Relaxed crystal structures

CsKCoH3 (C2/m), relaxed in r2SCAN:
{"group": "C2/m", "cell": {"a": 7.889, "b": 4.674, "c": 19.257, "beta": 101.54}, "sites": [["Cs", "4i", 0.0708, 0, 0.1449], ["K", "4i", 0.231, 0, 0.6039], ["Co", "4i", 0.3135, 0, 0], ["H", "4i", 0.4789, 0, 0.9568], ["H", "8j", 0.222, 0.25, 0.9427]]}

CsKCoH3 (Cmcm), relaxed in r2SCAN:
{"group": "Cmcm", "cell": {"a": 6.546, "b": 11.069, "c": 6.785}, "sites": [["Cs", "4c", 0, 0.3297, 0.25], ["K", "4a", 0, 0, 0], ["Co", "4c", 0, 0.6553, 0.25], ["H", "4c", 0, 0.8052, 0.25], ["H", "8g", 0.2321, 0.5992, 0.25]]}

CsKCoH3 (Pnnm), relaxed in r2SCAN:
{"group": "Pnnm", "cell": {"a": 7.82, "b": 12.304, "c": 5.991}, "sites": [["Cs", "4g", 0.2476, 0.3826, 0], ["K", "4g", 0.7485, 0.3095, 0], ["Co", "4g", 0.0158, 0.1004, 0], ["H", "4e", 0, 0, 0.1845], ["H", "8h", 0.0162, 0.1943, 0.1903]]}

CsKCoH3 (P-3), relaxed in r2SCAN:
{"group": "P-3", "cell": {"a": 4.37, "c": 91.788}, "sites": [["H", "1a", 0, 0, 0], ["Co", "6g", 0.6603, -0.0002, 0.0113], ["H", "6g", 0.3325, -0.0007, 0.0237], ["Co", "2c", 0, 0, 0.0373], ["Co", "2d", "1/3", "2/3", 0.0372], ["Co", "2d", "2/3", "1/3", 0.0366], ["H", "6g", 0.328, -0.0051, 0.0468], ["Cs", "2d", "2/3", "1/3", 0.0743], ["H", "2d", "1/3", "2/3", 0.0945], ["Cs", "2c", 0, 0, 0.1151], ["H", "2d", "2/3", "1/3", 0.1356], ["Cs", "2d", "1/3", "2/3", 0.1562], ["H", "2c", 0, 0, 0.1767], ["Cs", "2d", "2/3", "1/3", 0.1973], ["H", "2d", "1/3", "2/3", 0.2178], ["Cs", "2c", 0, 0, 0.2384], ["H", "2d", "2/3", "1/3", 0.2589], ["Cs", "2d", "1/3", "2/3", 0.2795], ["H", "2c", 0, 0, 0.3003], ["K", "2d", "2/3", "1/3", 0.317], ["H", "2d", "1/3", "2/3", 0.3337], ["K", "2c", 0, 0, 0.3503], ["H", "2d", "2/3", "1/3", 0.367], ["K", "2d", "1/3", "2/3", 0.3836], ["H", "2c", 0, 0, 0.4002], ["K", "2d", "2/3", "1/3", 0.4168], ["H", "2d", "1/3", "2/3", 0.4335], ["K", "2c", 0, 0, 0.4501], ["H", "2d", "2/3", "1/3", 0.4667], ["K", "2d", "1/3", "2/3", 0.4834], ["H", "1b", 0, 0, 0.5]]}

CsKCoH3 (P3m1), relaxed in r2SCAN:
{"group": "P3m1", "cell": {"a": 5.383, "c": 81.929}, "sites": [["Co", "1b", "1/3", "2/3", 0.9883], ["Co", "3d", 0.8354, 0.1646, 0.9876], ["Co", "1c", "2/3", "1/3", 0.0127], ["Co", "3d", 0.1649, 0.8351, 0.0131], ["H", "1a", 0, 0, 0.0235], ["H", "3d", 0.5001, 0.4999, 0.0226], ["H", "1a", 0, 0, 0.9769], ["H", "3d", 0.4998, 0.5002, 0.9782], ["Cs", "1c", "2/3", "1/3", 0.0548], ["Co", "1b", "1/3", "2/3", 0.094], ["H", "3d", 0.4689, 0.5311, 0.083], ["H", "3d", 0.199, 0.801, 0.105], ["K", "1a", 0, 0, 0.0822], ["K", "1c", "2/3", "1/3", 0.1071], ["K", "1a", 0, 0, 0.1254], ["Co", "1c", "2/3", "1/3", 0.1562], ["H", "3d", 0.8014, 0.1986, 0.1453], ["H", "3d", 0.5318, 0.4682, 0.1671], ["K", "1b", "1/3", "2/3", 0.1419], ["K", "1a", 0, 0, 0.1701], ["K", "1b", "1/3", "2/3", 0.1869], ["Co", "1a", 0, 0, 0.2178], ["H", "3d", 0.1346, 0.8654, 0.2069], ["H", "3d", 0.8651, 0.1349, 0.2286], ["K", "1c", "2/3", "1/3", 0.2035], ["K", "1b", "1/3", "2/3", 0.2317], ["K", "1c", "2/3", "1/3", 0.2484], ["Co", "1b", "1/3", "2/3", 0.28], ["H", "3d", 0.4674, 0.5326, 0.2689], ["H", "3d", 0.1973, 0.8027, 0.2908], ["K", "1a", 0, 0, 0.2663], ["K", "1c", "2/3", "1/3", 0.2917], ["Cs", "1a", 0, 0, 0.3181], ["Co", "1c", "2/3", "1/3", 0.357], ["H", "3d", 0.8015, 0.1985, 0.3459], ["H", "3d", 0.531, 0.469, 0.368], ["K", "1b", "1/3", "2/3", 0.3453], ["K", "1a", 0, 0, 0.3688], ["Cs", "1b", "1/3", "2/3", 0.3947], ["H", "1a", 0, 0, 0.4113], ["Cs", "1c", "2/3", "1/3", 0.4302], ["Cs", "1b", "1/3", "2/3", 0.4882], ["Cs", "1a", 0, 0, 0.5458], ["Cs", "1c", "2/3", "1/3", 0.6027], ["Cs", "1b", "1/3", "2/3", 0.6599], ["Cs", "1a", 0, 0, 0.7167], ["Cs", "1c", "2/3", "1/3", 0.7739], ["Cs", "1b", "1/3", "2/3", 0.831], ["Cs", "1a", 0, 0, 0.888], ["Cs", "1b", "1/3", "2/3", 0.9476]]}

K3CoH6 (Fm-3m), relaxed in r2SCAN:
{"group": "Fm-3m", "cell": {"a": 8.138}, "sites": [["K", "4a", 0, 0, 0], ["K", "8c", 0.25, 0.25, 0.25], ["Co", "4b", 0.5, 0.5, 0.5], ["H", "24e", 0.3093, 0, 0]]}

CsKCoH3 (C2/m), relaxed in r2SCAN:
{"group": "C2/m", "cell": {"a": 14.961, "b": 15.548, "c": 10.592, "beta": 124.39}, "sites": [["Cs", "4g", 0, 0.209, 0], ["Cs", "8j", 0.1712, 0.137, 0.6964], ["K", "4i", 0.3191, 0, 0.1854], ["K", "8j", 0.1057, 0.3746, 0.4108], ["Co", "4i", 0.3886, 0, 0.8194], ["Co", "8j", 0.0578, 0.4205, 0.9517], ["H", "2c", 0, 0, 0.5], ["H", "2d", 0, 0.5, 0.5], ["H", "4f", 0.25, 0.25, 0.5], ["H", "4i", 0.2874, 0, 0.6378], ["H", "4i", 0.3352, 0, 0.935], ["H", "4i", 0.4992, 0, 0.1976], ["H", "8j", 0.082, 0.3873, 0.132], ["H", "8j", 0.1051, 0.3472, 0.8888]]}

CsKCoH3 (P-1), relaxed in r2SCAN:
{"group": "P-1", "cell": {"a": 10.049, "b": 9.651, "c": 10.018, "alpha": 106.31, "beta": 106.35, "gamma": 106.25}, "sites": [["Co", "2i", 0.1828, 0.0563, 0.0086], ["Co", "2i", 0.0197, 0.1939, 0.0607], ["Co", "2i", 0.0646, 0.0159, 0.1846], ["H", "2i", 0.3587, 0.1085, 0.0126], ["H", "2i", 0.043, 0.3813, 0.1209], ["H", "2i", 0.1219, 0.0306, 0.3641], ["H", "2i", 0.1913, 0.1894, 0.1818], ["H", "2i", 0.0989, 0.1653, 0.9171], ["H", "2i", 0.9309, 0.1092, 0.169], ["H", "2i", 0.1625, 0.9116, 0.0947], ["Cs", "2i", 0.3765, 0.4592, 0.1204], ["Cs", "2i", 0.144, 0.391, 0.4588], ["Cs", "2i", 0.4557, 0.1335, 0.3568], ["K", "2i", 0.2831, 0.7686, 0.8775], ["K", "2i", 0.961, 0.3238, 0.7808], ["K", "2i", 0.8116, 0.9458, 0.3254], ["H", "2i", 0.2626, 0.4556, 0.8022], ["H", "2i", 0.8055, 0.2451, 0.4379]]}

CsKCoH3 (P3m1), relaxed in r2SCAN:
{"group": "P3m1", "cell": {"a": 5.436, "c": 80.522}, "sites": [["Co", "1b", "1/3", "2/3", 0.9882], ["Co", "3d", 0.8455, 0.1545, 0.9865], ["Co", "1c", "2/3", "1/3", 0.0094], ["Co", "3d", 0.1547, 0.8453, 0.0108], ["H", "1a", 0, 0, 0.0236], ["H", "3d", 0.4986, 0.5014, 0.019], ["H", "1a", 0, 0, 0.9736], ["H", "3d", 0.5013, 0.4987, 0.9784], ["Cs", "1c", "2/3", "1/3", 0.0522], ["Co", "1b", "1/3", "2/3", 0.0918], ["H", "3d", 0.4679, 0.5321, 0.0806], ["H", "3d", 0.2002, 0.7998, 0.103], ["K", "1a", 0, 0, 0.0799], ["K", "1c", "2/3", "1/3", 0.1052], ["K", "1a", 0, 0, 0.1233], ["Co", "1c", "2/3", "1/3", 0.1542], ["H", "3d", 0.8001, 0.1999, 0.1432], ["H", "3d", 0.5331, 0.4669, 0.1653], ["K", "1b", "1/3", "2/3", 0.1397], ["K", "1a", 0, 0, 0.1685], ["K", "1b", "1/3", "2/3", 0.185], ["Co", "1a", 0, 0, 0.216], ["H", "3d", 0.1334, 0.8666, 0.2049], ["H", "3d", 0.8664, 0.1336, 0.2271], ["K", "1c", "2/3", "1/3", 0.2015], ["K", "1b", "1/3", "2/3", 0.2302], ["K", "1c", "2/3", "1/3", 0.2468], ["Co", "1b", "1/3", "2/3", 0.2778], ["H", "3d", 0.4667, 0.5333, 0.2667], ["H", "3d", 0.1997, 0.8003, 0.2889], ["K", "1a", 0, 0, 0.2633], ["K", "1c", "2/3", "1/3", 0.292], ["K", "1a", 0, 0, 0.3086], ["Co", "1c", "2/3", "1/3", 0.3395], ["H", "3d", 0.7991, 0.2009, 0.3283], ["H", "3d", 0.5306, 0.4694, 0.3505], ["K", "1b", "1/3", "2/3", 0.3255], ["Cs", "1a", 0, 0, 0.3567], ["Cs", "1b", "1/3", "2/3", 0.3792], ["H", "1a", 0, 0, 0.3991], ["Cs", "1c", "2/3", "1/3", 0.4186], ["Cs", "1b", "1/3", "2/3", 0.4778], ["Cs", "1a", 0, 0, 0.5366], ["Cs", "1c", "2/3", "1/3", 0.5948], ["Cs", "1b", "1/3", "2/3", 0.6533], ["Cs", "1a", 0, 0, 0.7114], ["Cs", "1c", "2/3", "1/3", 0.7697], ["Cs", "1b", "1/3", "2/3", 0.8278], ["Cs", "1a", 0, 0, 0.886], ["Cs", "1b", "1/3", "2/3", 0.9471]]}

CsKCoH3 (P-1), relaxed in r2SCAN:
{"group": "P-1", "cell": {"a": 5.643, "b": 9.252, "c": 25.492, "alpha": 81.01, "beta": 89.03, "gamma": 89.85}, "sites": [["Cs", "2i", 0.0463, 0.2162, 0.4071], ["Cs", "2i", 0.2667, 0.9763, 0.7645], ["Cs", "2i", 0.2696, 0.476, 0.7644], ["Cs", "2i", 0.4421, 0.7137, 0.4139], ["K", "2i", 0.2386, 0.3112, 0.1485], ["K", "2i", 0.2387, 0.8111, 0.1484], ["K", "2i", 0.2477, 0.1121, 0.03], ["K", "2i", 0.2476, 0.612, 0.03], ["Co", "2i", 0.2574, 0.0417, 0.9026], ["Co", "2i", 0.2574, 0.292, 0.9026], ["Co", "2i", 0.2577, 0.5417, 0.9026], ["Co", "2i", 0.2576, 0.792, 0.9026], ["H", "2i", 0.0664, 0.9279, 0.8779], ["H", "2i", 0.0666, 0.4277, 0.8779], ["H", "2i", 0.0683, 0.156, 0.9285], ["H", "2i", 0.0685, 0.6559, 0.9285], ["H", "2i", 0.2537, 0.3958, 0.9518], ["H", "2i", 0.2537, 0.8958, 0.9518], ["H", "2i", 0.2614, 0.1882, 0.8528], ["H", "2i", 0.2614, 0.6882, 0.8528], ["H", "2i", 0.4424, 0.1555, 0.9285], ["H", "2i", 0.4427, 0.6555, 0.9284], ["H", "2i", 0.4524, 0.4274, 0.8779], ["H", "2i", 0.4523, 0.9272, 0.8778]]}
